Relaxed structures from a DFT study of W on Ag's site in Ag (Fm-3m)

They can include metastable forms and reference structures, such as a clean host or a free molecule. Learned potentials proposed many of the starting structures, and made any amorphous part.

A periodic cell (Ag215W, net moment 3.2 μB), relaxed in r2SCAN:
216
Lattice="0 12.314 12.314 12.314 0 12.314 12.314 12.314 0" pbc="T T T"
W 0 0 0
Ag 2.045 2.045 0
Ag 4.103 4.103 0
Ag 6.157 6.157 0
Ag 8.211 8.211 0
Ag 10.269 10.269 0
Ag 2.045 0 2.045
Ag 0 2.045 2.045
Ag 12.314 10.269 2.045
Ag 10.269 12.314 2.045
Ag 4.106 2.054 2.054
Ag 2.054 4.106 2.054
Ag 6.157 4.105 2.052
Ag 4.105 6.157 2.052
Ag 8.209 6.157 2.052
Ag 6.157 8.209 2.052
Ag 10.26 8.208 2.054
Ag 8.208 10.26 2.054
Ag 4.103 0 4.103
Ag 2.054 2.054 4.106
Ag 6.157 2.052 4.105
Ag 0 4.103 4.103
Ag 4.106 4.106 4.106
Ag 8.21 4.104 4.104
Ag 2.052 6.157 4.105
Ag 6.157 6.157 4.105
Ag 10.262 6.157 4.105
Ag 4.104 8.21 4.104
Ag 8.208 8.208 4.106
Ag 12.314 8.211 4.103
Ag 6.157 10.262 4.105
Ag 10.26 10.26 4.106
Ag 14.368 10.26 4.106
Ag 8.211 12.314 4.103
Ag 12.314 12.314 4.113
Ag 10.26 14.368 4.106
Ag 6.157 0 6.157
Ag 4.105 2.052 6.157
Ag 8.209 2.052 6.157
Ag 2.052 4.105 6.157
Ag 6.157 4.105 6.157
Ag 10.262 4.105 6.157
Ag 0 6.157 6.157
Ag 4.105 6.157 6.157
Ag 8.209 6.157 6.157
Ag 12.314 6.157 6.157
Ag 2.052 8.209 6.157
Ag 6.157 8.209 6.157
Ag 10.262 8.209 6.157
Ag 14.366 8.209 6.157
Ag 4.105 10.262 6.157
Ag 8.209 10.262 6.157
Ag 12.314 10.261 6.157
Ag 16.419 10.262 6.157
Ag 6.157 12.314 6.157
Ag 10.261 12.314 6.157
Ag 14.367 12.314 6.157
Ag 8.209 14.366 6.157
Ag 12.314 14.367 6.157
Ag 10.262 16.419 6.157
Ag 8.211 0 8.211
Ag 6.157 2.052 8.209
Ag 10.26 2.054 8.208
Ag 4.104 4.104 8.21
Ag 8.208 4.106 8.208
Ag 12.314 4.103 8.211
Ag 2.052 6.157 8.209
Ag 6.157 6.157 8.209
Ag 10.262 6.157 8.209
Ag 14.366 6.157 8.209
Ag 0 8.211 8.211
Ag 4.106 8.208 8.208
Ag 8.21 8.21 8.21
Ag 12.314 8.209 8.209
Ag 16.418 8.21 8.21
Ag 2.054 10.26 8.208
Ag 6.157 10.262 8.209
Ag 10.262 10.262 8.21
Ag 14.366 10.262 8.21
Ag 18.471 10.262 8.209
Ag 4.103 12.314 8.211
Ag 8.209 12.314 8.209
Ag 12.314 12.314 8.209
Ag 16.419 12.314 8.209
Ag 6.157 14.366 8.209
Ag 10.262 14.366 8.21
Ag 14.366 14.366 8.21
Ag 8.21 16.418 8.21
Ag 12.314 16.419 8.209
Ag 10.262 18.471 8.209
Ag 10.269 0 10.269
Ag 12.314 2.045 10.269
Ag 8.208 2.054 10.26
Ag 6.157 4.105 10.262
Ag 10.26 4.106 10.26
Ag 14.368 4.106 10.26
Ag 4.105 6.157 10.262
Ag 8.209 6.157 10.262
Ag 12.314 6.157 10.261
Ag 16.419 6.157 10.262
Ag 2.054 8.208 10.26
Ag 6.157 8.209 10.262
Ag 10.262 8.21 10.262
Ag 14.366 8.21 10.262
Ag 18.471 8.209 10.262
Ag 0 10.269 10.269
Ag 4.106 10.26 10.26
Ag 8.21 10.262 10.262
Ag 12.314 10.262 10.262
Ag 16.418 10.262 10.262
Ag 20.522 10.26 10.26
Ag 2.045 12.314 10.269
Ag 6.157 12.314 10.261
Ag 10.262 12.314 10.262
Ag 14.366 12.314 10.262
Ag 18.471 12.314 10.261
Ag 4.106 14.368 10.26
Ag 8.21 14.366 10.262
Ag 12.314 14.366 10.262
Ag 16.418 14.366 10.262
Ag 6.157 16.419 10.262
Ag 10.262 16.418 10.262
Ag 14.366 16.418 10.262
Ag 8.209 18.471 10.262
Ag 12.314 18.471 10.261
Ag 10.26 20.522 10.26
Ag 10.269 2.045 12.314
Ag 8.211 4.103 12.314
Ag 12.314 4.113 12.314
Ag 6.157 6.157 12.314
Ag 10.261 6.157 12.314
Ag 14.367 6.157 12.314
Ag 4.103 8.211 12.314
Ag 8.209 8.209 12.314
Ag 12.314 8.209 12.314
Ag 16.419 8.209 12.314
Ag 2.045 10.269 12.314
Ag 6.157 10.261 12.314
Ag 10.262 10.262 12.314
Ag 14.366 10.262 12.314
Ag 18.471 10.261 12.314
Ag 4.113 12.314 12.314
Ag 8.209 12.314 12.314
Ag 12.314 12.314 12.314
Ag 16.419 12.314 12.314
Ag 20.515 12.314 12.314
Ag 6.157 14.367 12.314
Ag 10.262 14.366 12.314
Ag 14.366 14.366 12.314
Ag 18.471 14.367 12.314
Ag 8.209 16.419 12.314
Ag 12.314 16.419 12.314
Ag 16.419 16.419 12.314
Ag 10.261 18.471 12.314
Ag 14.367 18.471 12.314
Ag 12.314 20.515 12.314
Ag 10.26 4.106 14.368
Ag 8.209 6.157 14.366
Ag 12.314 6.157 14.367
Ag 6.157 8.209 14.366
Ag 10.262 8.21 14.366
Ag 14.366 8.21 14.366
Ag 4.106 10.26 14.368
Ag 8.21 10.262 14.366
Ag 12.314 10.262 14.366
Ag 16.418 10.262 14.366
Ag 6.157 12.314 14.367
Ag 10.262 12.314 14.366
Ag 14.366 12.314 14.366
Ag 18.471 12.314 14.367
Ag 8.21 14.366 14.366
Ag 12.314 14.366 14.366
Ag 16.418 14.366 14.366
Ag 20.522 14.368 14.368
Ag 10.262 16.418 14.366
Ag 14.366 16.418 14.366
Ag 18.471 16.419 14.366
Ag 12.314 18.471 14.367
Ag 16.419 18.471 14.366
Ag 14.368 20.522 14.368
Ag 10.262 6.157 16.419
Ag 8.21 8.21 16.418
Ag 12.314 8.209 16.419
Ag 6.157 10.262 16.419
Ag 10.262 10.262 16.418
Ag 14.366 10.262 16.418
Ag 8.209 12.314 16.419
Ag 12.314 12.314 16.419
Ag 16.419 12.314 16.419
Ag 10.262 14.366 16.418
Ag 14.366 14.366 16.418
Ag 18.471 14.366 16.419
Ag 12.314 16.419 16.419
Ag 16.418 16.418 16.418
Ag 20.522 16.42 16.42
Ag 14.366 18.471 16.419
Ag 18.471 18.471 16.419
Ag 16.42 20.522 16.42
Ag 10.262 8.209 18.471
Ag 8.209 10.262 18.471
Ag 12.314 10.261 18.471
Ag 10.261 12.314 18.471
Ag 14.367 12.314 18.471
Ag 12.314 14.367 18.471
Ag 16.419 14.366 18.471
Ag 14.366 16.419 18.471
Ag 18.471 16.419 18.471
Ag 16.419 18.471 18.471
Ag 20.523 18.471 18.471
Ag 18.471 20.523 18.471
Ag 10.26 10.26 20.522
Ag 12.314 12.314 20.515
Ag 14.368 14.368 20.522
Ag 16.42 16.42 20.522
Ag 18.471 18.471 20.523
Ag 20.522 20.522 20.522
